Relaxed structures: P42/mnm TiO2(110) on Cmc21 Ag2GeS3(010)

4 cells of TiO2(110) on 1 of Ag2GeS3(010), with [1-10] along [001]; the film is strained by −0.9% and −1.0% in the plane and +0.5% along its normal. The learned potential PET-MAD placed the film on the substrate, for up to three pairs of terminations. DFT then relaxed up to 6 Å on each side of the interface, with the rest of the substrate held and the rest of the film rigid, and the same atoms of each slab alone.

The interface (28 Ag, 14 Ge, 96 O, 42 S and 48 Ti atoms), relaxed in r2SCAN+rVV10:
228
Lattice="6.4303 0 0 0 11.7096 0 0 0 56" pbc="T T F"
S 1.327 0.003 6.554
S 0.581 4.074 6.822
S 0.574 7.641 6.824
Ge 3.257 0.003 7.419
Ag 2.877 3.694 7.529
Ag 2.874 8.009 7.525
S 4.384 1.795 7.795
S 4.378 9.916 7.793
Ge 0.153 5.856 7.965
Ag 0.551 1.867 8.118
Ag 0.548 9.848 8.119
S 4.197 5.855 8.173
Ag 3.241 1.854 10.063
S 1.04 5.859 10.116
Ag 3.248 9.854 10.066
Ge 3.373 5.855 10.291
S 0.777 1.86 10.598
S 0.781 9.85 10.598
S 3.93 4.009 11.308
S 3.93 7.701 11.308
Ge 0.181 0 11.548
Ag 6.422 4.053 11.631
Ag 6.422 7.657 11.631
S 4.275 0 11.681
S 1.06 0 13.656
Ag 3.207 4.053 13.706
Ag 3.207 7.657 13.706
Ge 3.397 0 13.789
S 0.715 4.009 14.028
S 0.715 7.701 14.028
S 3.93 1.846 14.806
S 3.93 9.864 14.806
Ge 0.181 5.855 15.045
Ag 6.422 1.802 15.129
Ag 6.422 9.908 15.129
S 4.275 5.855 15.178
Ag 3.207 1.802 17.203
S 1.06 5.855 17.154
Ag 3.207 9.908 17.203
Ge 3.397 5.855 17.286
S 0.715 1.846 17.526
S 0.715 9.864 17.526
S 3.93 4.009 18.303
S 3.93 7.701 18.303
Ge 0.181 0 18.543
Ag 6.422 4.053 18.626
Ag 6.422 7.657 18.626
S 4.275 0 18.676
S 1.06 0 20.651
Ag 3.207 4.053 20.7
Ag 3.207 7.657 20.7
Ge 3.397 0 20.784
S 0.715 4.009 21.023
S 0.715 7.701 21.023
S 3.93 1.846 21.801
S 3.93 9.864 21.801
Ge 0.181 5.855 22.04
Ag 6.422 1.802 22.124
Ag 6.422 9.908 22.124
S 4.275 5.855 22.173
S 1.06 5.855 24.149
Ag 3.207 1.802 24.198
Ag 3.207 9.908 24.198
Ge 3.397 5.855 24.281
S 0.741 1.685 24.504
S 0.688 9.721 24.514
S 3.933 3.983 25.251
Ag 6.397 3.984 25.367
S 3.865 7.687 25.382
Ge 0.231 11.569 25.557
Ag 6.31 7.603 25.786
S 4.307 11.673 25.787
S 1.145 11.386 27.646
S 0.885 3.692 27.668
Ag 3.381 4.042 27.68
Ge 3.476 0.02 27.918
S 1.173 7.143 27.859
Ag 3.724 7.702 28.039
Ag 6.282 9.13 28.411
Ag 6.304 1.61 28.557
Ge 0.265 5.385 28.856
S 3.909 1.88 29
S 4.116 10.039 29.152
S 4.507 5.566 29.284
O 0.96 5.096 30.53
O 1.021 2.082 30.611
O 1.021 10.852 30.618
O 0.992 7.938 30.681
Ti 0.983 0.593 31.726
O 5.432 0.619 31.71
O 5.457 3.526 31.686
O 2.994 3.584 31.69
O 2.974 0.583 31.797
Ti 1.016 3.489 31.759
Ti 4.285 5.024 31.834
O 3.011 6.489 31.777
Ti 1.024 9.422 31.758
O 5.455 9.368 31.8
Ti 4.165 2.061 31.895
O 5.496 6.514 31.918
Ti 1.049 6.561 31.858
O 2.985 9.378 31.866
Ti 4.229 10.839 31.979
Ti 4.232 7.932 32.105
O 1.008 2.126 33.135
O 1.036 4.989 33.143
O 1.042 7.947 33.202
O 0.971 10.889 33.163
O 4.221 2.092 33.781
O 4.237 5.007 33.811
O 4.252 10.873 33.828
O 4.218 7.947 33.889
Ti 1.023 5.014 35.027
Ti 1.01 10.871 35.042
O 2.292 0.631 35.103
O 6.167 0.64 35.12
Ti 1.011 2.091 35.071
O 2.294 3.547 35.122
Ti 4.23 3.565 35.098
O 6.17 3.55 35.118
O 2.296 6.474 35.128
O 6.175 6.48 35.118
Ti 1.032 7.945 35.102
O 2.294 9.423 35.126
O 6.171 9.406 35.132
Ti 4.226 0.652 35.164
Ti 4.244 6.438 35.179
Ti 4.238 9.419 35.215
O 4.232 2.09 36.394
O 4.232 5.018 36.394
O 4.232 7.945 36.394
O 4.232 10.872 36.394
O 1.018 2.09 37.094
O 1.018 5.018 37.094
O 1.018 7.945 37.094
O 1.018 10.873 37.094
Ti 1.019 0.627 38.375
O 2.973 0.622 38.376
O 5.493 0.631 38.372
Ti 4.234 2.09 38.375
O 2.973 3.55 38.376
Ti 1.019 3.554 38.375
O 5.493 3.558 38.372
Ti 4.234 5.018 38.375
Ti 1.019 6.481 38.375
O 2.973 6.477 38.376
O 5.493 6.485 38.372
Ti 4.234 7.945 38.375
Ti 1.019 9.409 38.375
O 2.973 9.405 38.376
O 5.493 9.413 38.372
Ti 4.234 10.873 38.375
O 1.017 2.09 39.655
O 1.017 5.018 39.655
O 1.017 7.945 39.655
O 1.017 10.872 39.655
O 4.234 2.09 40.356
O 4.234 5.018 40.356
O 4.234 7.945 40.356
O 4.234 10.873 40.356
O 2.278 0.631 41.633
Ti 4.234 0.627 41.637
O 6.188 0.622 41.638
Ti 1.019 2.09 41.636
O 6.188 3.55 41.638
O 2.278 3.558 41.633
Ti 4.234 3.554 41.637
Ti 1.019 5.018 41.636
O 2.278 6.485 41.633
Ti 4.234 6.481 41.637
O 6.188 6.477 41.638
Ti 1.019 7.945 41.636
O 2.278 9.413 41.633
Ti 4.234 9.409 41.637
O 6.188 9.405 41.638
Ti 1.019 10.873 41.636
O 4.232 2.09 42.917
O 4.232 5.018 42.917
O 4.232 7.945 42.917
O 4.232 10.872 42.917
O 1.018 2.09 43.617
O 1.018 5.018 43.617
O 1.018 7.945 43.617
O 1.018 10.873 43.617
Ti 1.039 0.628 44.799
Ti 1.039 3.555 44.799
Ti 1.039 6.482 44.799
Ti 1.039 9.41 44.799
O 2.947 0.625 44.918
O 5.523 0.624 44.919
O 2.947 3.552 44.918
O 5.523 3.551 44.919
O 2.947 6.479 44.918
O 5.523 6.479 44.919
O 2.947 9.407 44.918
O 5.523 9.406 44.919
Ti 4.249 2.089 45.035
Ti 4.249 5.016 45.035
Ti 4.249 7.944 45.035
Ti 4.249 10.871 45.035
O 1.017 2.091 46.164
O 1.017 5.018 46.164
O 1.017 7.945 46.164
O 1.017 10.873 46.164
O 4.231 2.087 46.889
O 4.231 5.014 46.889
O 4.231 7.942 46.889
O 4.231 10.869 46.889
Ti 1.018 2.092 47.959
Ti 1.018 5.019 47.959
Ti 1.018 7.947 47.959
Ti 1.018 10.874 47.959
O 2.228 0.627 48.299
O 6.234 0.626 48.295
O 2.228 3.555 48.299
O 6.234 3.554 48.295
O 2.228 6.482 48.299
O 6.234 6.481 48.295
O 2.228 9.41 48.299
O 6.234 9.408 48.295
Ti 4.233 0.637 48.375
Ti 4.233 3.564 48.375
Ti 4.233 6.492 48.375
Ti 4.233 9.419 48.375
O 4.232 2.094 49.449
O 4.232 5.021 49.449
O 4.232 7.949 49.449
O 4.232 10.876 49.449

The strained slab of P42/mnm TiO2(110) alone (96 O and 48 Ti atoms), relaxed in r2SCAN+rVV10:
144
Lattice="6.4303 0 0 0 11.7096 0 0 0 32" pbc="T T F"
O 1.023 2.097 6.563
O 1.023 5.025 6.563
O 1.023 7.952 6.563
O 1.023 10.88 6.563
Ti 1.022 0.634 7.638
Ti 1.022 3.561 7.638
Ti 1.022 6.489 7.638
Ti 1.022 9.416 7.638
O 3.029 0.634 7.695
O 5.447 0.634 7.695
O 3.029 3.561 7.695
O 5.447 3.561 7.695
O 3.029 6.489 7.695
O 5.447 6.489 7.695
O 3.029 9.416 7.695
O 5.447 9.416 7.695
Ti 4.238 2.098 8.028
Ti 4.238 5.025 8.028
Ti 4.238 7.953 8.028
Ti 4.238 10.88 8.028
O 1.024 2.098 9.127
O 1.024 5.025 9.127
O 1.024 7.953 9.127
O 1.024 10.88 9.127
O 4.237 2.098 9.83
O 4.237 5.026 9.83
O 4.237 7.953 9.83
O 4.237 10.88 9.83
Ti 1.024 2.099 10.981
Ti 1.024 5.027 10.981
Ti 1.024 7.954 10.981
Ti 1.024 10.882 10.981
O 2.31 0.635 11.098
O 6.165 0.634 11.099
O 2.31 3.562 11.098
O 6.165 3.562 11.099
O 2.31 6.489 11.098
O 6.165 6.489 11.099
O 2.31 9.417 11.098
O 6.165 9.417 11.099
Ti 4.239 0.636 11.197
Ti 4.239 3.564 11.197
Ti 4.239 6.491 11.197
Ti 4.239 9.419 11.197
O 4.237 2.099 12.387
O 4.237 5.026 12.387
O 4.237 7.954 12.387
O 4.237 10.881 12.387
O 1.024 2.099 13.088
O 1.024 5.026 13.088
O 1.024 7.954 13.088
O 1.024 10.881 13.088
Ti 1.025 0.635 14.369
O 2.979 0.631 14.37
O 5.499 0.639 14.366
Ti 4.239 2.099 14.369
Ti 1.025 3.563 14.369
O 2.979 3.558 14.37
O 5.499 3.567 14.366
Ti 4.239 5.026 14.369
Ti 1.025 6.49 14.369
O 2.979 6.486 14.37
O 5.499 6.494 14.366
Ti 4.239 7.954 14.369
Ti 1.025 9.417 14.369
O 2.979 9.413 14.37
O 5.499 9.421 14.366
Ti 4.239 10.881 14.369
O 1.022 2.099 15.649
O 1.022 5.026 15.649
O 1.022 7.954 15.649
O 1.022 10.881 15.649
O 4.239 2.099 16.35
O 4.239 5.026 16.35
O 4.239 7.954 16.35
O 4.239 10.881 16.35
O 2.283 0.639 17.628
Ti 4.24 0.635 17.631
O 6.194 0.631 17.632
Ti 1.024 2.099 17.631
O 2.283 3.567 17.628
Ti 4.24 3.563 17.631
O 6.194 3.558 17.632
Ti 1.024 5.026 17.631
O 2.283 6.494 17.628
Ti 4.24 6.49 17.631
O 6.194 6.486 17.632
Ti 1.024 7.954 17.631
O 2.283 9.421 17.628
Ti 4.24 9.417 17.631
O 6.194 9.413 17.632
Ti 1.024 10.881 17.631
O 4.237 2.099 18.911
O 4.237 5.026 18.911
O 4.237 7.954 18.911
O 4.237 10.881 18.911
O 1.024 2.099 19.611
O 1.024 5.026 19.611
O 1.024 7.954 19.611
O 1.024 10.881 19.611
Ti 1.045 0.636 20.793
Ti 1.045 3.564 20.793
Ti 1.045 6.491 20.793
Ti 1.045 9.418 20.793
O 2.952 0.633 20.912
O 5.528 0.633 20.913
O 2.952 3.561 20.912
O 5.528 3.56 20.913
O 2.952 6.488 20.912
O 5.528 6.487 20.913
O 2.952 9.415 20.912
O 5.528 9.415 20.913
Ti 4.255 2.097 21.029
Ti 4.255 5.025 21.029
Ti 4.255 7.952 21.029
Ti 4.255 10.88 21.029
O 1.023 2.099 22.158
O 1.023 5.027 22.158
O 1.023 7.954 22.158
O 1.023 10.881 22.158
O 4.236 2.096 22.883
O 4.236 5.023 22.883
O 4.236 7.95 22.883
O 4.236 10.878 22.883
Ti 1.023 2.1 23.953
Ti 1.023 5.028 23.953
Ti 1.023 7.955 23.953
Ti 1.023 10.883 23.953
O 2.233 0.636 24.294
O 6.24 0.635 24.289
O 2.233 3.564 24.294
O 6.24 3.562 24.289
O 2.233 6.491 24.294
O 6.24 6.489 24.289
O 2.233 9.418 24.294
O 6.24 9.417 24.289
Ti 4.238 0.645 24.369
Ti 4.238 3.573 24.369
Ti 4.238 6.5 24.369
Ti 4.238 9.428 24.369
O 4.238 2.103 25.443
O 4.238 5.03 25.443
O 4.238 7.957 25.443
O 4.238 10.885 25.443
